Relaxed structures from a DFT study of the Σ37 (743)[-111] symmetric tilt grain boundary in bcc Ta

They can include metastable forms and reference structures, such as a clean host or a free molecule. Learned potentials proposed many of the starting structures, and made any amorphous part.

One form of the boundary (Ta70), relaxed in r2SCAN:
70
Lattice="2.8621 0 0 -0.954 16.4136 0 0 0 26.988" pbc="T T T"
Ta -0.634 13.009 0.309
Ta 2.144 8.327 0.4
Ta 2.041 3.667 0.476
Ta 1.289 15.379 1.496
Ta 1.139 6.072 1.741
Ta 1.248 10.748 1.732
Ta 0.997 1.405 1.999
Ta 0.335 13.118 3.038
Ta 0.169 3.832 3.13
Ta 0.248 8.459 3.084
Ta 2.124 6.179 4.435
Ta 2.21 10.834 4.44
Ta -0.505 15.452 4.381
Ta 2.031 1.498 4.527
Ta 1.167 3.917 5.73
Ta 1.211 8.495 5.748
Ta 1.314 13.133 5.75
Ta 0.499 1.538 6.994
Ta 0.324 6.177 7.155
Ta 0.401 10.82 7.159
Ta 0.78 15.48 7.282
Ta 1.761 3.822 8.44
Ta 1.793 8.436 8.495
Ta 1.851 13.097 8.562
Ta 2.492 1.353 9.571
Ta -0.276 6.024 9.902
Ta -0.178 10.699 9.905
Ta -0.12 15.33 10.142
Ta 0.641 3.598 11.109
Ta 0.726 8.274 11.198
Ta 0.813 12.943 11.287
Ta 1.587 1.187 12.216
Ta 1.629 5.824 12.547
Ta 1.736 10.514 12.558
Ta 1.803 15.159 12.862
Ta 2.542 3.405 13.803
Ta -0.236 8.087 13.894
Ta -0.133 12.747 13.97
Ta 0.619 1.035 14.99
Ta 0.66 5.665 15.226
Ta 0.769 10.342 15.235
Ta 0.911 15.008 15.493
Ta 1.573 3.295 16.532
Ta 1.66 7.955 16.578
Ta 1.739 12.581 16.624
Ta 2.413 0.961 17.875
Ta -0.302 5.58 17.934
Ta -0.216 10.234 17.929
Ta -0.123 14.916 18.021
Ta 0.594 3.281 19.244
Ta 0.697 7.918 19.242
Ta 0.741 12.497 19.224
Ta 1.409 14.875 20.488
Ta 1.584 10.236 20.649
Ta 1.507 5.593 20.653
Ta 1.128 0.934 20.776
Ta 0.147 12.592 21.934
Ta 0.115 7.977 21.989
Ta 0.057 3.316 22.056
Ta -0.584 15.061 23.065
Ta 2.086 5.714 23.399
Ta 2.184 10.39 23.396
Ta 2.028 1.084 23.636
Ta 1.267 12.815 24.603
Ta 1.182 8.139 24.692
Ta 1.095 3.47 24.781
Ta 0.321 15.226 25.71
Ta 0.279 10.59 26.041
Ta 0.172 5.899 26.052
Ta 0.105 1.254 26.356

One form of the boundary (Ta76), relaxed in r2SCAN:
76
Lattice="2.8621 0 0 -0.954 16.4136 0 0 0 29.3218" pbc="T T T"
Ta 2.621 1.639 0.64
Ta -0.183 6.269 0.641
Ta 1.637 13.461 0.635
Ta 0.933 11.067 1.876
Ta 0.792 15.722 2.039
Ta 1.799 3.963 2.065
Ta 2.111 8.576 2.23
Ta -0.604 13.319 3.314
Ta 0.367 1.564 3.378
Ta 0.37 6.214 3.507
Ta 0.12 10.746 4.38
Ta 1.244 3.811 4.838
Ta 0.227 15.521 4.756
Ta 1.225 8.354 5.188
Ta 1.125 13.017 5.915
Ta 2.18 1.356 6.062
Ta 2.211 6.027 6.318
Ta 2.072 10.546 6.987
Ta -0.724 15.26 7.341
Ta 0.331 3.59 7.488
Ta 0.251 8.183 8.027
Ta 0.18 12.778 8.559
Ta 1.24 1.111 8.712
Ta 1.307 5.832 9.048
Ta 1.146 10.351 9.731
Ta 1.188 15.025 9.984
Ta 2.254 3.351 10.117
Ta 2.128 8.028 10.889
Ta 2.105 12.574 11.249
Ta 0.282 0.866 11.336
Ta 0.406 5.614 11.657
Ta 0.193 10.195 12.536
Ta 1.259 3.107 12.72
Ta 0.227 14.835 12.652
Ta 1.073 7.87 13.853
Ta 2.177 0.693 13.997
Ta 1.164 12.444 13.982
Ta 2.308 5.408 14.14
Ta 0.271 2.952 15.296
Ta 2.091 10.144 15.301
Ta -0.713 14.774 15.301
Ta 0.975 5.346 16.537
Ta 1.116 0.691 16.7
Ta 0.109 12.451 16.726
Ta -0.203 7.838 16.891
Ta 2.512 3.094 17.975
Ta 1.541 14.849 18.039
Ta 1.538 10.199 18.168
Ta 1.788 5.667 19.041
Ta 1.681 0.893 19.417
Ta 0.664 12.603 19.499
Ta 0.683 8.059 19.849
Ta 0.783 3.397 20.576
Ta -0.272 15.058 20.723
Ta -0.303 10.387 20.979
Ta -0.164 5.868 21.648
Ta 2.632 1.154 22.002
Ta 1.577 12.824 22.149
Ta 1.657 8.23 22.688
Ta 1.728 3.635 23.219
Ta 0.668 15.302 23.373
Ta 0.601 10.581 23.709
Ta 0.762 6.063 24.392
Ta 0.72 1.388 24.645
Ta -0.346 13.062 24.778
Ta -0.22 8.385 25.55
Ta -0.197 3.84 25.91
Ta 1.626 15.547 25.997
Ta 1.502 10.799 26.318
Ta 1.715 6.219 27.197
Ta 1.681 1.579 27.313
Ta 0.649 13.306 27.381
Ta 0.835 8.543 28.514
Ta 0.744 3.969 28.643
Ta -0.269 15.721 28.658
Ta -0.4 11.005 28.801

One form of the boundary (Ta70), relaxed in r2SCAN:
70
Lattice="2.8621 0 0 -0.954 16.4136 0 0 0 26.9872" pbc="T T T"
Ta 1.22 4.804 0.694
Ta 1.14 0.128 0.782
Ta 0.087 11.886 0.847
Ta 0.285 7.182 1.879
Ta 0.234 2.546 2.114
Ta -0.81 14.287 2.116
Ta 1.906 9.625 2.37
Ta 2.268 4.927 3.425
Ta 2.117 0.255 3.459
Ta 1.094 12.049 3.503
Ta 1.099 2.641 4.835
Ta 1.227 7.264 4.765
Ta 0.189 14.387 4.807
Ta 0.106 9.726 4.891
Ta 0.219 0.244 6.111
Ta 2.108 12.126 6.114
Ta 1.863 4.971 6.267
Ta 1.466 9.742 7.361
Ta 2.644 2.616 7.527
Ta 1.261 14.372 7.541
Ta -0.03 7.281 7.683
Ta -0.11 12.017 8.826
Ta 0.867 0.212 8.868
Ta 0.875 4.904 8.955
Ta 0.642 9.555 9.949
Ta 1.79 2.491 10.236
Ta 0.711 14.229 10.293
Ta 1.835 7.116 10.534
Ta 1.634 11.799 11.494
Ta 2.672 0.067 11.576
Ta -0.092 4.723 11.661
Ta -0.277 9.394 12.602
Ta 0.829 2.302 12.925
Ta -0.241 14.023 12.931
Ta 0.892 6.955 13.253
Ta 0.688 11.61 14.187
Ta 1.821 4.527 14.341
Ta 0.768 16.286 14.275
Ta 1.623 9.232 15.372
Ta 2.718 2.126 15.609
Ta 1.674 13.867 15.608
Ta 0.002 6.789 15.864
Ta -0.359 11.487 16.919
Ta 0.814 4.364 16.996
Ta -0.209 16.159 16.952
Ta 1.719 2.027 18.3
Ta 0.681 9.15 18.259
Ta 0.809 13.772 18.328
Ta 1.802 6.688 18.385
Ta -0.2 4.287 19.607
Ta 1.689 16.169 19.605
Ta 0.045 11.443 19.76
Ta 0.442 6.671 20.854
Ta 0.647 2.042 21.035
Ta -0.736 13.797 21.021
Ta 1.938 9.133 21.176
Ta 2.018 4.397 22.319
Ta 1.033 11.51 22.448
Ta 1.041 16.201 22.362
Ta 1.266 6.859 23.443
Ta 0.118 13.923 23.73
Ta 1.197 2.185 23.787
Ta 0.073 9.297 24.027
Ta 0.274 4.615 24.987
Ta -0.764 16.347 25.07
Ta 2 11.69 25.155
Ta 2.185 7.019 26.096
Ta 2.149 2.39 26.425
Ta 1.079 14.112 26.419
Ta 1.016 9.459 26.747

The cleaved cell (Ta70, net moment 1.3 μB), relaxed in r2SCAN:
70
Lattice="2.8621 0 0 -0.954 16.4136 0 0 0 39.988" pbc="T T F"
Ta 1.61 7.201 6.6
Ta -0.049 14.265 7.319
Ta -0.221 9.545 7.535
Ta 2.517 5.019 7.917
Ta 2.064 0.188 8.265
Ta 0.941 12.013 8.616
Ta 0.664 7.391 9.114
Ta 0.382 2.679 9.328
Ta 1.964 14.445 9.842
Ta 1.72 9.823 10.193
Ta 1.497 5.101 10.525
Ta 1.161 0.492 10.902
Ta -0.049 12.227 11.361
Ta -0.304 7.574 11.736
Ta 2.298 2.894 12.047
Ta 1.047 14.665 12.483
Ta 0.796 10.019 12.886
Ta 0.546 5.325 13.223
Ta 0.25 0.69 13.607
Ta 1.863 12.452 14.052
Ta 1.62 7.773 14.409
Ta 1.381 3.121 14.761
Ta 0.096 14.889 15.19
Ta -0.151 10.22 15.581
Ta 2.489 5.546 15.933
Ta 2.204 0.914 16.304
Ta 0.919 12.656 16.707
Ta 0.702 7.972 17.051
Ta 0.481 3.311 17.423
Ta 1.886 15.074 17.896
Ta 1.648 10.401 18.281
Ta 1.492 5.741 18.649
Ta 1.364 1.089 19.042
Ta 0.252 12.829 19.437
Ta 0.163 8.168 19.802
Ta 0.132 3.518 20.193
Ta -0.632 15.291 20.649
Ta 2.211 10.615 21.018
Ta 2.166 5.961 21.384
Ta 2.198 1.293 21.756
Ta 1.27 13.044 22.135
Ta 1.242 8.392 22.505
Ta 1.227 3.737 22.895
Ta 0.303 15.483 23.284
Ta 0.292 10.827 23.67
Ta 0.265 6.183 24.047
Ta 0.266 1.518 24.425
Ta -0.675 13.255 24.819
Ta 2.18 8.609 25.219
Ta 2.164 3.952 25.582
Ta 1.227 15.699 25.965
Ta 1.23 11.033 26.381
Ta 1.226 6.406 26.752
Ta 1.239 1.718 27.119
Ta 0.274 13.473 27.514
Ta 0.265 8.833 27.915
Ta 0.27 4.164 28.25
Ta -0.676 15.919 28.639
Ta 2.171 11.239 29.09
Ta 2.187 6.633 29.441
Ta 2.198 1.917 29.817
Ta 1.213 13.709 30.155
Ta 1.204 9.051 30.628
Ta 1.252 4.368 30.873
Ta 0.307 16.142 31.366
Ta 0.271 11.554 31.693
Ta 0.304 6.742 32.06
Ta 0.302 2.23 32.436
Ta -0.75 13.907 32.668
Ta 2.219 4.581 33.388

The cleaved cell (Ta70, net moment 1.7 μB), relaxed in r2SCAN:
70
Lattice="2.8621 0 0 -0.954 16.4136 0 0 0 39.988" pbc="T T F"
Ta 0.712 4.82 6.408
Ta 1.72 7.151 7.409
Ta 1.587 2.635 7.716
Ta 0.063 14.332 8.18
Ta -0.191 9.597 8.454
Ta -0.265 4.997 8.93
Ta 2.338 0.3 9.133
Ta 1.088 12.079 9.495
Ta 0.757 7.454 10.008
Ta 0.574 2.719 10.336
Ta -0.729 14.5 10.716
Ta 1.825 9.894 11.088
Ta 1.602 5.204 11.556
Ta 1.35 0.52 11.861
Ta 0.099 12.289 12.25
Ta -0.195 7.664 12.673
Ta 2.446 2.945 13.033
Ta 1.222 14.709 13.384
Ta 0.913 10.088 13.798
Ta 0.636 5.407 14.209
Ta 0.414 0.738 14.557
Ta 2.032 12.494 14.96
Ta 1.723 7.855 15.359
Ta 1.49 3.166 15.731
Ta 0.289 14.927 16.101
Ta -0.035 10.277 16.516
Ta -0.288 5.608 16.889
Ta 2.361 0.947 17.264
Ta 1.113 12.717 17.642
Ta 0.779 8.048 18.017
Ta 0.565 3.377 18.381
Ta -0.615 15.126 18.754
Ta 1.729 10.467 19.234
Ta 1.516 5.806 19.595
Ta 1.358 1.149 19.979
Ta 0.268 12.9 20.371
Ta 0.134 8.231 20.757
Ta 0.041 3.579 21.127
Ta 1.908 15.336 21.513
Ta 2.131 10.681 21.983
Ta 2.098 6.023 22.341
Ta 2.045 1.37 22.705
Ta 1.118 13.098 23.081
Ta 1.156 8.443 23.463
Ta 1.121 3.803 23.833
Ta 0.138 15.546 24.209
Ta 0.182 10.869 24.618
Ta 0.175 6.233 25.009
Ta 0.132 1.587 25.361
Ta 2.041 13.32 25.741
Ta 2.084 8.645 26.187
Ta 2.073 4.027 26.549
Ta 1.095 15.764 26.881
Ta 1.093 11.076 27.303
Ta 1.112 6.446 27.723
Ta 1.113 1.808 28.054
Ta 0.153 13.531 28.418
Ta 0.142 8.85 28.894
Ta 0.163 4.258 29.247
Ta -0.804 15.991 29.54
Ta 2.06 11.306 29.968
Ta 2.073 6.661 30.45
Ta 2.072 1.997 30.7
Ta 1.116 13.778 31.059
Ta 1.038 9.166 31.492
Ta 1.13 4.377 31.884
Ta 0.233 16.206 32.263
Ta 0.192 11.62 32.56
Ta 0.105 2.223 33.215
Ta 2.011 13.957 33.58

The cleaved cell (Ta70, net moment 1.2 μB), relaxed in r2SCAN under constraints:
70
Lattice="2.8621 0 0 -0.954 16.4136 0 0 0 39.988" pbc="T T F"
Ta 1.7 8.294 6.611
Ta 2.473 1.522 7.508
Ta -0.253 6.002 7.673
Ta -0.182 10.536 7.823
Ta -0.165 15.587 8.277
Ta 0.713 3.638 8.892
Ta 0.733 8.209 9.127
Ta 0.779 12.951 9.17
Ta 1.622 1.242 10.078
Ta 1.646 5.818 10.367
Ta 1.714 10.535 10.412
Ta 1.765 15.156 10.787
Ta 2.542 3.405 11.663
Ta -0.236 8.087 11.754
Ta -0.133 12.747 11.829
Ta 0.619 1.035 12.849
Ta 0.66 5.665 13.086
Ta 0.769 10.342 13.095
Ta 0.911 15.008 13.352
Ta 1.573 3.295 14.392
Ta 1.66 7.955 14.438
Ta 1.739 12.581 14.483
Ta 2.413 0.961 15.735
Ta -0.302 5.58 15.794
Ta -0.216 10.234 15.789
Ta -0.123 14.916 15.88
Ta 0.594 3.281 17.103
Ta 0.697 7.918 17.101
Ta 0.741 12.497 17.084
Ta 1.409 14.875 18.348
Ta 1.507 5.593 18.513
Ta 1.584 10.236 18.508
Ta 1.128 0.934 18.636
Ta 0.115 7.977 19.849
Ta 0.147 12.592 19.794
Ta 0.057 3.316 19.916
Ta -0.584 15.061 20.925
Ta 2.086 5.714 21.259
Ta 2.184 10.39 21.256
Ta 2.028 1.084 21.496
Ta 1.267 12.815 22.463
Ta 1.095 3.47 22.641
Ta 1.182 8.139 22.552
Ta 0.321 15.226 23.569
Ta 0.172 5.899 23.912
Ta 0.279 10.59 23.901
Ta 0.105 1.254 24.216
Ta -0.634 13.009 25.157
Ta 2.139 8.311 25.262
Ta 2.062 3.659 25.42
Ta 1.23 15.471 26.14
Ta 1.241 10.742 26.566
Ta 1.143 6.086 26.673
Ta 1.14 1.491 27.045
Ta 0.299 13.207 27.746
Ta 0.226 8.512 27.96
Ta 0.177 3.876 28.17
Ta -0.7 15.688 28.755
Ta 2.165 10.937 29.255
Ta 2.108 6.319 29.398
Ta 2.119 1.684 29.792
Ta 1.214 13.448 30.324
Ta 1.161 8.737 30.686
Ta 1.162 4.096 30.838
Ta 0.274 15.911 31.442
Ta 0.259 11.275 31.829
Ta 0.223 6.459 32.057
Ta 0.222 1.983 32.446
Ta -0.763 13.662 32.803
Ta 2.145 4.32 33.377

The cleaved cell (Ta70, net moment 1.1 μB), relaxed in r2SCAN under constraints:
70
Lattice="2.8621 0 0 -0.954 16.4136 0 0 0 39.988" pbc="T T F"
Ta 0.615 1.699 6.568
Ta 0.613 6.237 6.937
Ta 0.776 15.792 7.488
Ta 1.702 3.867 7.943
Ta 1.682 8.376 8.198
Ta 1.668 13.28 8.466
Ta 2.607 1.48 9.124
Ta -0.264 6.027 9.496
Ta -0.189 10.692 9.509
Ta -0.188 15.419 10.047
Ta 0.672 3.631 10.721
Ta 0.728 8.285 10.849
Ta 0.777 12.916 10.987
Ta 1.627 1.243 11.825
Ta 1.64 5.834 12.179
Ta 1.724 10.503 12.214
Ta 1.754 15.211 12.623
Ta 2.542 3.405 13.463
Ta -0.236 8.087 13.554
Ta -0.133 12.747 13.629
Ta 0.619 1.035 14.65
Ta 0.66 5.665 14.886
Ta 0.769 10.342 14.895
Ta 0.911 15.008 15.153
Ta 1.573 3.295 16.192
Ta 1.66 7.955 16.238
Ta 1.739 12.581 16.284
Ta 2.413 0.961 17.535
Ta -0.302 5.58 17.594
Ta -0.216 10.234 17.589
Ta -0.123 14.916 17.681
Ta 0.594 3.281 18.904
Ta 0.697 7.918 18.902
Ta 0.741 12.497 18.884
Ta 1.409 14.875 20.148
Ta 1.507 5.593 20.313
Ta 1.584 10.236 20.308
Ta 1.128 0.934 20.436
Ta 0.115 7.977 21.649
Ta 0.147 12.592 21.594
Ta 0.057 3.316 21.716
Ta -0.584 15.061 22.725
Ta 2.086 5.714 23.059
Ta 2.184 10.39 23.056
Ta 2.028 1.084 23.296
Ta 1.267 12.815 24.263
Ta 1.095 3.47 24.441
Ta 1.182 8.139 24.352
Ta 0.321 15.226 25.37
Ta 0.172 5.899 25.712
Ta 0.279 10.59 25.701
Ta 0.105 1.254 26.016
Ta -0.634 13.009 26.957
Ta 2.158 8.299 27.056
Ta 2.064 3.654 27.213
Ta 1.227 15.467 27.968
Ta 1.227 10.748 28.335
Ta 1.135 6.08 28.436
Ta 1.094 1.466 28.836
Ta 0.287 13.245 29.581
Ta 0.245 8.475 29.764
Ta 0.14 3.876 29.906
Ta -0.739 15.703 30.618
Ta 2.192 10.916 30.93
Ta 2.132 6.265 31.2
Ta 2.073 1.76 31.529
Ta 1.265 13.291 32.138
Ta 1.216 8.722 32.401
Ta 1.025 4.058 32.472
Ta 0.285 11.064 33.42
